Relaxed structures from a DFT study of the recoil ejection of CH from the surface of 4H-SiC(000-1), with one H on each top C atom

They can include metastable forms, forms that only their symmetry keeps from distorting, and reference structures, such as a clean host or a free molecule. Many lattices were held, and may come from another functional. Learned potentials proposed many of the starting structures, and made any amorphous part.

A slab (48 C, 24 H and 48 Si atoms), relaxed in r2SCAN with the first 36 atoms held:
120
Lattice="10.6518 0 0 -5.3259 9.2248 0 0 0 24.7" pbc="T T F"
H 0 0 2
H 5.326 0 2
H 2.663 1.537 2
H 7.989 1.537 2
H 0 3.075 2
H 5.326 3.075 2
H -2.663 4.612 2
H 2.663 4.612 2
H 0 6.15 2
H 5.326 6.15 2
H -2.663 7.687 2
H 2.663 7.687 2
Si 0 0 3.491
Si 5.326 0 3.491
Si 2.663 1.537 3.491
Si 7.989 1.537 3.491
Si 0 3.075 3.491
Si 5.326 3.075 3.491
Si -2.663 4.612 3.491
Si 2.663 4.612 3.491
Si 0 6.15 3.491
Si 5.326 6.15 3.491
Si -2.663 7.687 3.491
Si 2.663 7.687 3.491
C 3.551 0 4.114
C 8.877 0 4.114
C 0.888 1.537 4.114
C 6.213 1.537 4.114
C -1.775 3.075 4.114
C 3.551 3.075 4.114
C 0.888 4.612 4.114
C 6.213 4.612 4.114
C -1.775 6.15 4.114
C 3.551 6.15 4.114
C -4.438 7.687 4.114
C 0.888 7.687 4.114
Si 3.551 0 6.007
Si 8.876 0 6.007
Si 0.888 1.537 6.007
Si 6.214 1.537 6.007
Si -1.775 3.075 6.007
Si 3.551 3.075 6.007
Si 0.888 4.612 6.007
Si 6.214 4.612 6.007
Si -1.775 6.15 6.007
Si 3.551 6.15 6.007
Si -4.438 7.687 6.007
Si 0.888 7.687 6.007
C 0 0 6.638
C 5.326 0 6.638
C 2.663 1.537 6.638
C 7.989 1.537 6.638
C 0 3.075 6.638
C 5.326 3.075 6.638
C -2.663 4.612 6.638
C 2.663 4.612 6.638
C 0 6.15 6.638
C 5.326 6.15 6.638
C -2.663 7.687 6.638
C 2.663 7.687 6.638
Si 0 0 8.525
Si 5.326 0 8.525
Si 2.663 1.537 8.525
Si 7.989 1.537 8.525
Si 0 3.075 8.525
Si 5.326 3.075 8.525
Si -2.663 4.612 8.525
Si 2.663 4.612 8.525
Si 0 6.15 8.525
Si 5.326 6.15 8.525
Si -2.663 7.687 8.525
Si 2.663 7.687 8.525
C 1.775 0 9.152
C 7.101 0 9.152
C -0.888 1.537 9.152
C 4.438 1.537 9.152
C 1.775 3.075 9.152
C 7.101 3.075 9.152
C -0.888 4.612 9.152
C 4.438 4.612 9.152
C -3.551 6.15 9.152
C 1.775 6.15 9.152
C -0.888 7.687 9.152
C 4.438 7.687 9.152
Si 1.775 0 11.045
Si 7.101 0 11.045
Si -0.888 1.538 11.045
Si 4.438 1.537 11.045
Si 1.775 3.075 11.045
Si 7.101 3.075 11.045
Si -0.888 4.612 11.045
Si 4.438 4.612 11.045
Si -3.551 6.15 11.045
Si 1.775 6.15 11.045
Si -0.888 7.687 11.045
Si 4.438 7.687 11.045
C 0 0 11.639
C 5.326 0 11.639
C 2.663 1.538 11.639
C 7.989 1.537 11.639
C 0 3.075 11.639
C 5.326 3.075 11.639
C -2.663 4.612 11.639
C 2.663 4.612 11.639
C 0 6.15 11.639
C 5.326 6.15 11.639
C -2.663 7.687 11.639
C 2.663 7.687 11.639
H 0 0 12.741
H 5.326 0 12.741
H 2.663 1.538 12.741
H 7.989 1.538 12.741
H 0 3.075 12.741
H 5.325 3.075 12.741
H -2.663 4.612 12.741
H 2.662 4.613 12.741
H 0 6.15 12.741
H 5.326 6.15 12.741
H -2.663 7.687 12.741
H 2.663 7.687 12.741
